Trigonal CaInGeH from first principles

This crystal was derived from CaAlGeH (P3m1; itself a constructed crystal) by replacing Al by In.

How was it computed?
The geometry is from r2SCAN (VASP, 520 eV cutoff) under symmetry constraints. Values from the hybrid HSE06 (VASP) and PBEsol (Quantum ESPRESSO) follow a separate relaxation.

Computing times, on virtual CPUs of a shared Intel Xeon server
Method | k-points | One run
r2SCAN (VASP) | 8×8×6 | not given
PBEsol (Quantum ESPRESSO) | 8×8×6 | not given
TASK (GPAW) | 8×8×6 | 61 s on 2 CPUs
r2SCAN+D3(BJ) (GPAW) | 8×8×6 | 1.8 min on 2 CPUs
PBE0 (VASP) | 4×4×3 | not given
HSE06 (VASP) | 4×4×3 | not given
RPA@r2SCAN (VASP) | n/a | not given
One run is the wall time to compute the 4-atom cell from scratch, at fixed geometry with those k-points, plus any analysis of its bands, orbitals and charges, which differs between methods. Semilocal runs correct the energies, forces and stresses of PBE0 (VASP) and HSE06 (VASP) for a coarse k-mesh, and a single run's time leaves them out. The RPA's time for a cell covers about twenty starts of its program, on the primitive cell and several k-meshes, which count as one run.

The HSE06 k-mesh is coarse, which can put its gap about 0.05 eV off.

Where are the atoms?
{"space_group": "P3m1 (No. 156)", "abc_angstrom": [4.336, 4.336, 4.998], "angles": [90, 90, 120], "sites": [["H", "1b", 0.3333, 0.6667, 0.0681], ["In", "1b", 0.3333, 0.6667, 0.4487], ["Ca", "1a", 0, 0, 0.9784], ["Ge", "1c", 0.6667, 0.3333, 0.6113]]}

Ca has 3 H at 2.54 Å; In has 3 Ge at 2.63 and 1 H at 1.90 Å.

What is known of its stability?
At 0 K, r2SCAN finds no imaginary vibration at the zone centre. The RPA's numerical error is about 5 meV per atom in a crystal with a clear gap and 15 in one without, or at times three times that, so it doesn't resolve smaller differences. In RPA@r2SCAN (VASP), at the r2SCAN geometry, this crystal's formation energy from the elements is −0.309 eV/atom.

What does the calculation predict?
Property | r2SCAN | HSE06 | PBEsol
Band gap (eV) | 0.69 | 0.91 | 0.35
Formation energy (eV/atom) | −0.404 | −0.335 | −0.351
Volume per atom (Å³) | 20.34 | 20.48 | 19.54
Bulk modulus (GPa) | n/a | n/a | 48
Harmonic-mean electron mass (m_e) | 0.281 | 0.278 | 0.253
Harmonic-mean hole mass (m_e) | 0.64 | 0.57 | n/a

In r2SCAN the gap is indirect; the conduction edge is mainly Ca d and In p. PBE0 typically makes a semiconductor's gap 0.5 eV too wide. The hybrid PBE0 in the program VASP disagrees on the band gap, giving 1.52 eV. TASK in the program GPAW disagrees on the harmonic-mean hole mass, giving 0.31 m_e.